Relaxed surfaces of CrAs (P63/mmc)

Miller indices refer to the conventional cell with roughly a = 3.7 Å, c = 5.7 Å. A slab's termination, or an adsorbate's site, needn't be the most stable one. Unless it was free, the lattice is the bulk crystal's, which may come from another functional.

A (10-12) slab (12 As and 12 Cr atoms, net moment 0.8 μB), relaxed in r2SCAN with the first 8 atoms held:
24
Lattice="3.7575 0 0 0 8.4995 0 0 0 25.4425" pbc="T T F"
As 1.879 3.565 11.326
Cr 1.879 1.024 11.675
Cr 0 5.274 11.675
As 1.879 6.984 12.024
As 0 1.073 13.419
Cr 1.879 2.782 13.768
Cr 0 7.032 13.768
As 0 4.492 14.117
As 1.879 8.453 7.144
Cr 0 1.604 7.528
Cr 1.879 5.95 7.59
As 1.879 3.425 7.751
As 0 6.046 9.218
Cr 0 3.496 9.531
Cr 1.879 7.773 9.599
As 0 0.952 9.928
As 1.879 7.105 15.515
Cr 0 0.284 15.844
Cr 1.879 4.561 15.912
As 1.879 2.011 16.225
As 0 4.631 17.691
Cr 0 2.107 17.853
Cr 1.879 6.452 17.914
As 0 8.103 18.299

A (20-23) slab (36 As and 36 Cr atoms, net moment 1.6 μB), relaxed in r2SCAN with the first 26 atoms held:
72
Lattice="7.515 0 0 1.8787 14.6574 0 0 0 25.2029" pbc="T T F"
Cr 3.757 4.078 10.781
Cr 7.515 4.078 10.781
As 1.879 12.787 11.287
As 5.636 12.787 11.287
Cr 3.757 14.529 11.388
Cr 7.515 14.529 11.388
As 3.757 1.613 11.489
As 7.515 1.613 11.489
Cr 1.879 10.323 11.995
Cr 5.636 10.323 11.995
As 1.879 4.375 12.5
As 5.636 4.375 12.5
Cr 3.757 6.117 12.601
Cr 7.515 6.117 12.601
As 1.879 7.859 12.703
As 5.636 7.859 12.703
Cr 1.879 1.91 13.208
Cr 5.636 1.91 13.208
As 3.757 10.62 13.714
As 7.515 10.62 13.714
Cr 1.879 12.362 13.815
Cr 5.636 12.362 13.815
As 3.757 14.104 13.916
As 7.515 14.104 13.916
Cr 3.757 8.156 14.422
Cr 7.515 8.156 14.422
Cr 1.881 14.342 7.487
As 1.878 8.542 7.62
As 5.638 8.589 7.654
As 1.879 11.94 7.807
Cr 3.746 10.198 7.865
Cr 7.527 10.197 7.864
As 5.637 11.96 7.874
Cr 1.881 6.196 8.485
Cr 5.635 6.216 8.483
As 1.963 0.291 8.836
As 5.553 0.287 8.833
Cr 3.761 2.019 9.019
Cr 7.512 2.003 9.036
As 1.875 3.751 9.01
As 5.64 3.764 9.009
Cr 3.774 12.462 9.5
Cr 7.499 12.461 9.5
As 3.757 6.544 10.083
As 7.516 6.542 10.08
Cr 1.877 8.301 10.183
Cr 5.638 8.293 10.204
As 3.762 10.005 10.307
As 7.51 10.011 10.312
As 3.753 2.228 14.896
As 7.52 2.223 14.891
Cr 1.877 3.94 14.999
Cr 5.638 3.933 15.02
As 3.758 5.689 15.119
As 7.514 5.691 15.122
Cr 1.895 14.429 15.703
Cr 5.619 14.429 15.703
As 1.875 8.469 16.194
As 5.64 8.482 16.193
Cr 3.754 10.214 16.184
Cr 7.518 10.23 16.167
As 1.962 11.946 16.37
As 5.552 11.943 16.367
Cr 1.88 6.018 16.72
Cr 5.634 6.037 16.718
As 1.878 0.274 17.329
Cr 3.769 2.036 17.338
Cr 7.502 2.036 17.339
As 5.636 0.293 17.396
As 1.877 3.644 17.549
As 5.637 3.691 17.583
Cr 7.512 12.548 17.716

A (10-11) slab (16 As and 16 Cr atoms, net moment 1.6 μB), relaxed in r2SCAN with the first 14 atoms held:
32
Lattice="6.6335 0 0 -2.1284 7.2073 0 0 0 25.4647" pbc="T T F"
As 2.315 0.684 11.101
As 1.25 4.287 11.101
Cr 0.124 1.996 11.334
Cr -0.94 5.599 11.334
As 4.567 3.308 11.567
As 3.503 6.911 11.567
Cr 2.377 2.661 12.732
Cr 1.313 6.264 12.732
As 0.186 2.014 13.897
As -0.878 5.618 13.897
Cr 4.629 3.326 14.13
Cr 3.565 6.93 14.13
As 3.503 1.034 14.363
As 2.439 4.638 14.363
Cr 4.354 7.164 7.502
As 3.286 2.924 8.328
As 2.134 6.516 8.284
Cr 1.161 4.238 8.636
Cr 2.204 0.677 8.664
As -0.991 5.486 8.737
As 0.024 2.056 8.753
Cr 4.508 1.335 9.908
Cr 3.445 4.935 9.902
Cr 1.31 0.383 15.556
Cr 0.245 3.99 15.563
As 4.68 3.439 16.728
As 3.665 6.869 16.712
Cr 3.614 1.041 16.801
Cr 2.528 4.687 16.829
As 0.404 6.001 17.137
As 1.556 2.41 17.181
Cr 5.969 1.761 17.963

A (11-24) slab (20 As and 20 Cr atoms), relaxed in r2SCAN with the first 16 atoms held:
40
Lattice="6.5082 0 0 0 9.293 0 0 0 24.2267" pbc="T T F"
Cr 3.254 1.697 10.456
As 2.169 4.02 10.456
Cr 3.254 6.343 10.456
As 4.339 8.666 10.456
Cr 0 0.177 11.561
As 5.423 2.501 11.561
Cr 0 4.824 11.561
As 1.085 7.147 11.561
As 2.169 0.981 12.666
Cr 3.254 3.304 12.666
As 4.339 5.628 12.666
Cr 3.254 7.951 12.666
Cr 0 1.785 13.771
As 1.085 4.108 13.771
Cr 0 6.432 13.771
As 5.423 8.755 13.771
As 1.005 3.846 7.101
As 5.504 8.493 7.101
Cr 6.391 1.532 7.266
Cr 0.117 6.178 7.267
Cr 3.383 0.029 8.233
As 4.265 2.427 8.198
Cr 3.126 4.675 8.234
As 2.244 7.073 8.199
As 1.136 0.854 9.305
As 5.373 5.5 9.305
Cr 6.483 3.207 9.355
Cr 0.025 7.854 9.355
Cr 3.229 0.274 14.872
As 4.39 2.628 14.922
Cr 3.279 4.921 14.871
As 2.118 7.275 14.922
As 1.01 1.055 16.028
Cr 0.128 3.453 15.993
As 5.498 5.702 16.028
Cr 6.38 8.099 15.993
Cr 3.137 1.95 16.96
Cr 3.371 6.597 16.96
As 2.249 4.282 17.126
As 4.258 8.928 17.126

A (20-21) slab (28 As and 28 Cr atoms, net moment 2.3 μB), relaxed in r2SCAN with the first 18 atoms held:
56
Lattice="7.515 0 0 1.8787 11.4074 0 0 0 25.196" pbc="T T F"
Cr 1.879 1.692 11.039
Cr 5.636 1.692 11.039
As 3.757 0.072 11.688
As 7.515 0.072 11.688
Cr 1.879 4.311 11.818
Cr 5.636 4.311 11.818
As 3.757 8.55 11.948
As 7.515 8.55 11.948
Cr 1.879 6.931 12.598
Cr 5.636 6.931 12.598
As 3.757 5.312 13.248
As 7.515 5.312 13.248
Cr 1.879 9.551 13.378
Cr 5.636 9.551 13.378
As 1.879 2.383 13.508
As 5.636 2.383 13.508
Cr 3.757 0.763 14.157
Cr 7.515 0.763 14.157
As 1.871 4.218 7.358
As 5.643 4.215 7.357
Cr 1.88 11.366 7.522
Cr 3.758 2.637 8.009
Cr 7.514 2.651 8.066
As 1.955 1.011 8.547
As 5.56 1.009 8.545
Cr 3.757 5.18 8.728
Cr 7.514 5.194 8.743
As 1.878 9.298 8.835
As 5.636 9.384 8.882
Cr 3.785 7.862 9.561
Cr 7.487 7.863 9.559
As 1.881 6.239 10.091
As 5.634 6.23 10.104
Cr 3.754 10.486 10.23
Cr 7.518 10.486 10.23
As 3.757 3.282 10.424
As 7.516 3.268 10.437
As 3.758 10.58 14.772
As 7.514 10.594 14.759
Cr 3.761 3.376 14.966
Cr 7.512 3.376 14.966
As 1.881 7.632 15.092
As 5.634 7.623 15.105
Cr 3.73 6.001 15.635
Cr 7.543 6 15.637
As 1.879 4.478 16.314
As 5.637 4.564 16.361
Cr 3.758 8.682 16.468
Cr 7.516 8.669 16.453
As 3.682 1.444 16.649
As 7.591 1.445 16.651
Cr 7.516 11.211 17.13
Cr 3.757 11.226 17.187
Cr 5.635 2.496 17.674
As 1.872 9.648 17.839
As 5.644 9.644 17.838
